Relaxed surfaces of Th2OsSn (Fm-3m)

Miller indices refer to the conventional cell with roughly a = 7.4 Å. A slab's termination, or an adsorbate's site, needn't be the most stable one. Unless it was free, the lattice is the bulk crystal's, which may come from another functional.

A (311) slab (14 Os, 14 Sn and 28 Th atoms), relaxed in r2SCAN+rVV10 with the first 26 atoms held:
56
Lattice="9.0564 0 0 3.0188 10.0122 0 0 0 31.2267" pbc="T T F"
Os 1.509 2.276 12.269
Os 3.019 7.282 12.269
Th 7.547 3.186 12.826
Th 9.056 8.192 12.826
Sn 4.528 4.096 13.384
Sn 6.038 9.102 13.384
Th 0 0 13.941
Th 1.509 5.006 13.941
Os 6.038 0.91 14.499
Os 7.547 5.916 14.499
Th 3.019 1.82 15.056
Th 4.528 6.827 15.056
Sn 9.056 2.731 15.613
Sn 10.566 7.737 15.613
Th 6.038 3.641 16.171
Th 7.547 8.647 16.171
Os 3.019 4.551 16.728
Os 4.528 9.557 16.728
Th 7.547 0.455 17.286
Th 9.056 5.461 17.286
Sn 4.528 1.365 17.843
Sn 6.038 6.371 17.843
Th 1.509 2.276 18.4
Th 3.019 7.282 18.4
Os 7.547 3.186 18.958
Os 9.056 8.192 18.958
Sn 3.821 8.733 7.306
Sn 3.494 0.134 8.429
Th 6.159 2.356 8.507
Th 6.024 6.618 8.475
Os 8.303 0.534 8.63
Th 9.481 8.551 8.74
Th 0.783 2.488 9.674
Sn 8.617 5.559 10.143
Os 5.599 4.178 10.366
Os 7.26 8.193 10.378
Th 2.9 5.338 10.47
Th 4.124 9.155 10.584
Sn 7.176 0.605 11.064
Th 4.055 1.573 11.336
Th 6.06 6.339 12.037
Th 6.015 9.135 19.19
Th 5.002 3.888 19.89
Sn 1.881 4.856 20.162
Th 7.951 6.319 20.643
Th 6.156 0.123 20.756
Os 4.815 7.281 20.849
Os 3.458 1.284 20.861
Sn 3.458 9.914 21.084
Th 8.273 2.973 21.553
Th 2.594 6.923 22.487
Os 9.81 4.928 22.597
Th 2.897 3.106 22.719
Sn 5.563 5.327 22.798
Th 6.051 8.856 22.752
Sn 8.255 6.74 23.921

A (311) slab (7 Os, 7 Sn and 14 Th atoms), relaxed in r2SCAN+rVV10 with the first 12 atoms held:
28
Lattice="5.2287 0 0 -2.6144 8.6709 0 0 0 30.6694" pbc="T T F"
Os 2.614 0.788 12.269
Th 0 6.306 12.826
Sn 0 3.153 13.384
Th 0 0 13.941
Os 2.614 5.518 14.499
Th 2.614 2.365 15.056
Sn 0 7.883 15.613
Th 0 4.73 16.171
Os 0 1.577 16.728
Th 2.614 7.094 17.286
Sn 2.614 3.941 17.843
Th 2.614 0.788 18.4
Sn 2.616 2.302 7.906
Th 2.624 5.41 8.557
Os 2.62 8.22 8.615
Th 0.003 8.111 9.485
Th 0.002 2.16 9.779
Os 0.002 4.95 10.335
Sn 2.615 7.249 11.137
Th 2.614 3.688 11.554
Th 0.014 3.318 19.413
Os 0.687 6.902 19.489
Sn -2.572 8.653 20.185
Os 2.753 2.404 20.872
Th 2.649 5.336 20.929
Th 0.06 8.264 21.829
Th 0.305 2.291 22.494
Sn 0.054 5.313 22.842

A (110) slab (6 Os, 6 Sn and 12 Th atoms), relaxed in r2SCAN+rVV10 with the first 8 atoms held:
24
Lattice="5.2287 0 0 0 7.3945 0 0 0 28.6918" pbc="T T F"
Os 0 0 13.039
Th 2.614 1.849 13.039
Sn 0 3.697 13.039
Th 2.614 5.546 13.039
Sn 2.614 0 15.653
Th 0 1.849 15.653
Os 2.614 3.697 15.653
Th 0 5.546 15.653
Th 2.614 1.677 7.454
Sn 0 3.697 7.55
Th 2.614 5.717 7.454
Os 0 0 8.435
Os 2.614 3.697 9.192
Sn 2.614 0 10.208
Th 0 1.937 10.341
Th 0 5.457 10.341
Th 2.614 1.76 18.351
Th 2.614 5.634 18.351
Sn 0 3.697 18.484
Os 0 0 19.5
Os 2.614 3.697 20.257
Sn 2.614 0 21.142
Th 0 2.02 21.237
Th 0 5.375 21.237

A (331) slab (14 Os, 14 Sn and 28 Th atoms), relaxed in r2SCAN+rVV10 with the first 22 atoms held:
56
Lattice="10.4574 0 0 2.6144 11.3957 0 0 0 27.4949" pbc="T T F"
Th 2.614 6.598 11.627
Th 7.843 6.598 11.627
Sn 5.229 4.798 12.051
Sn 10.457 4.798 12.051
Th 2.614 2.999 12.475
Th 7.843 2.999 12.475
Os 5.229 1.2 12.899
Os 10.457 1.2 12.899
Th 5.229 10.796 13.323
Th 10.457 10.796 13.323
Sn 2.614 8.997 13.747
Sn 7.843 8.997 13.747
Th 5.229 7.197 14.172
Th 10.457 7.197 14.172
Os 2.614 5.398 14.596
Os 7.843 5.398 14.596
Th 5.229 3.599 15.02
Th 10.457 3.599 15.02
Sn 2.614 1.799 15.444
Sn 7.843 1.799 15.444
Th 0 0 15.868
Th 5.229 0 15.868
Sn 2.732 6.208 8.126
Th 11.2 8.925 8.246
Sn 8.015 7.875 8.413
Os 2.639 10.992 8.712
Th 5.908 5.247 8.926
Th 10.079 5.521 8.877
Th 4.739 8.628 8.921
Sn 7.93 0.834 9.036
Sn 2.639 0.12 9.843
Os 8.075 3.798 9.923
Th 10.663 2.181 10.146
Os 3.473 4.313 10.062
Th 5.116 2.068 10.196
Os 10.066 7.957 10.524
Th 8.27 10.219 10.644
Th 12.677 10.31 11.08
Os 4.738 8.531 11.672
Os 5.719 9.462 15.823
Th 8.238 7.683 16.415
Th 2.187 7.775 16.851
Os 10.849 10.036 16.971
Th 7.638 4.417 17.349
Th 2.727 4.53 17.299
Os 4.37 2.284 17.433
Os 10.225 2.799 17.572
Sn 5.204 6.477 17.652
Sn 10.371 5.764 18.459
Th 8.222 1.076 18.618
Th 1.935 1.35 18.569
Th 5.719 9.365 18.574
Os 7.819 7.001 18.783
Sn 2.442 10.118 19.082
Th 9.715 9.068 19.249
Sn 5.111 0.389 19.369
